Relaxed structures: Fd-3m Ge(100) on Pm-3m BaSnO3(100)

1 cell of Ge(100) on 1 of BaSnO3(100), with [01-1] along [010]; the film is strained by +3.1% and +3.1% in the plane and −2.8% along its normal. The learned potential PET-MAD placed the film on the substrate, for up to three pairs of terminations. DFT then relaxed up to 6 Å on each side of the interface, with the rest of the substrate held and the rest of the film rigid, and the same atoms of each slab alone.

The interface (Ba5Ge16H2O15Sn5), relaxed in r2SCAN+rVV10:
43
Lattice="4.1233 0 0 0 4.1233 0 0 0 56" pbc="T T F"
O 2.059 2.06 6.959
Ba 0.001 4.122 7.083
O 0 2.06 9.02
Sn 2.061 2.059 8.998
O 2.062 4.122 9.02
O 2.061 2.062 11.069
Ba 4.121 4.12 11.098
O 2.062 0 13.132
O 0 2.062 13.132
Sn 2.062 2.062 13.132
Ba 0 0 15.194
O 2.062 2.062 15.194
O 2.062 0 17.256
O 0 2.062 17.256
Sn 2.062 2.062 17.256
Ba 0 0 19.317
O 2.062 2.062 19.317
O 2.062 0 21.402
O 0 2.063 21.35
Sn 2.062 2.062 21.375
O 2.062 2.062 23.435
Ba 0 4.122 23.44
O 0.001 2.079 25.247
Sn 2.062 2.046 25.488
O 2.063 0.051 25.787
Ge 2.063 3.503 27.622
Ge 0.002 4.121 28.838
Ge 0.002 2.053 30.257
Ge 2.063 1.997 31.649
Ge 2.064 4.062 33.044
Ge 0.002 4.062 34.419
Ge 0.002 2.001 35.794
Ge 2.064 2.001 37.17
Ge 2.064 4.062 38.545
Ge 0.002 4.062 39.92
Ge 0.002 2.001 41.295
Ge 2.064 2.001 42.67
Ge 2.068 4.063 44.049
Ge 0.007 4.065 45.434
Ge 0.006 2.003 46.805
Ge 2.069 2.012 48.144
H 2.068 0.812 49.083
H 2.064 3.219 49.072

The strained slab of Fd-3m Ge(100) alone (Ge16H2), relaxed in r2SCAN+rVV10:
18
Lattice="4.1233 0 0 0 4.1233 0 0 0 34.56" pbc="T T F"
Ge 2.065 0.727 6.559
Ge 0.003 4.031 7.745
Ge 0.003 1.999 9.192
Ge 2.064 1.992 10.599
Ge 2.062 4.055 11.997
Ge 0 4.055 13.372
Ge 0 1.994 14.747
Ge 2.062 1.994 16.122
Ge 2.062 4.055 17.497
Ge 0 4.055 18.872
Ge 0 1.994 20.248
Ge 2.062 1.994 21.623
Ge 2.066 4.056 23.002
Ge 0.005 4.058 24.387
Ge 0.004 1.996 25.758
Ge 2.067 2.005 27.097
H 2.066 0.805 28.035
H 2.062 3.212 28.024

The interface (Ba5Ge16H2O15Sn5), relaxed in r2SCAN+rVV10:
43
Lattice="4.1233 0 0 0 4.1233 0 0 0 56" pbc="T T F"
Sn 2.06 2.06 7.11
O 4.122 2.059 7.091
O 2.064 4.122 7.091
O 2.062 2.061 9.136
Ba 4.122 4.12 9.082
O 0.001 2.061 11.192
Sn 2.062 2.06 11.198
O 2.064 4.122 11.193
Ba 0 0 13.253
O 2.062 2.062 13.253
O 2.062 0 15.314
O 0 2.062 15.314
Sn 2.062 2.062 15.314
Ba 0 0 17.376
O 2.062 2.062 17.376
O 2.062 0 19.438
O 0 2.062 19.438
Sn 2.062 2.062 19.438
Ba 0 0 21.477
O 2.062 2.057 21.503
O 0 2.075 23.582
Sn 2.062 2.066 23.559
O 2.062 4.119 23.56
Ba 0.001 0.097 25.577
O 2.062 1.918 25.632
Ge 2.063 2.599 27.513
Ge 0.002 1.712 28.688
Ge 0.002 3.776 30.109
Ge 2.064 3.804 31.504
Ge 2.064 1.74 32.897
Ge 0.002 1.74 34.272
Ge 0.002 3.801 35.647
Ge 2.064 3.801 37.022
Ge 2.064 1.74 38.397
Ge 0.002 1.74 39.772
Ge 0.002 3.801 41.147
Ge 2.064 3.801 42.522
Ge 2.068 1.74 43.901
Ge 0.007 1.742 45.286
Ge 0.006 3.804 46.658
Ge 2.069 3.812 47.997
H 2.064 0.897 48.924
H 2.068 2.613 48.935
